Relaxed crystal structures

Cu2MgSnS4 (I-4), relaxed in r2SCAN:
{"group": "I-4", "cell": {"a": 5.46, "c": 11.057}, "sites": [["Cu", "2a", 0, 0, 0], ["Cu", "2c", 0, 0.5, 0.25], ["Mg", "2d", 0, 0.5, 0.75], ["Sn", "2b", 0, 0, 0.5], ["S", "8g", 0.2295, 0.2513, 0.1252]]}

Cu2CdSnTe2S2 (C2), relaxed in r2SCAN:
{"group": "C2", "cell": {"a": 12.958, "b": 5.898, "c": 5.92, "beta": 116.09}, "sites": [["Cd", "2a", 0, 0.964, 0], ["Sn", "2b", 0, 0.5243, 0.5], ["Cu", "4c", 0.2502, 0.4908, 0.3028], ["Te", "4c", 0.1457, 0.2507, 0.8897], ["S", "4c", 0.1369, 0.7407, 0.3917]]}

CuAlSnSe4 (I-4), relaxed in r2SCAN:
{"group": "I-4", "cell": {"a": 5.521, "c": 11.466}, "sites": [["Al", "2a", 0, 0, 0], ["Sn", "2b", 0, 0, 0.5], ["Cu", "2c", 0, 0.5, 0.25], ["Se", "8g", 0.2475, 0.2274, 0.1351]]}
